Relaxed crystal structures

BaCuSiTe3 (Pc), relaxed in r2SCANh:
{"group": "Pc", "cell": {"a": 7.605, "b": 8.976, "c": 13.257, "beta": 121.69}, "sites": [["Ba", "2a", 0, 0.1262, 0], ["Ba", "2a", 0.3426, 0.3542, 0.4849], ["Cu", "2a", 0.6273, 0.5042, 0.8848], ["Cu", "2a", 0.8041, 0.1664, 0.6954], ["Si", "2a", 0.0882, 0.3572, 0.694], ["Si", "2a", 0.3348, 0.171, 0.799], ["Te", "2a", 0.1012, 0.032, 0.2938], ["Te", "2a", 0.2936, 0.4264, 0.1895], ["Te", "2a", 0.4896, 0.0495, 0.6908], ["Te", "2a", 0.5834, 0.2876, -0.004], ["Te", "2a", 0.821, 0.2538, 0.4936], ["Te", "2a", 0.8955, 0.4317, 0.7944]]}

KAgZrTe3 (P21/m), relaxed in r2SCAN+rVV10:
{"group": "P2_1/m", "cell": {"a": 8.611, "b": 4.209, "c": 10.765, "beta": 109.82}, "sites": [["K", "2e", 0.2405, 0.25, 0.2052], ["Ag", "2e", 0.4255, 0.25, 0.8999], ["Zr", "2e", 0.803, 0.25, 0.3317], ["Te", "2e", 0.4184, 0.25, 0.6407], ["Te", "2e", 0.7739, 0.25, 0.0603], ["Te", "2e", 0.9424, 0.25, 0.6268]]}

KAgZrTe3 (Cmcm), relaxed in r2SCAN+rVV10:
{"group": "Cmcm", "cell": {"a": 4.198, "b": 15.39, "c": 11.14}, "sites": [["K", "4c", 0, 0.243, 0.25], ["Zr", "4a", 0, 0, 0], ["Ag", "4c", 0, 0.5425, 0.25], ["Te", "4c", 0, 0.9261, 0.25], ["Te", "8f", 0, 0.3682, 0.5387]]}
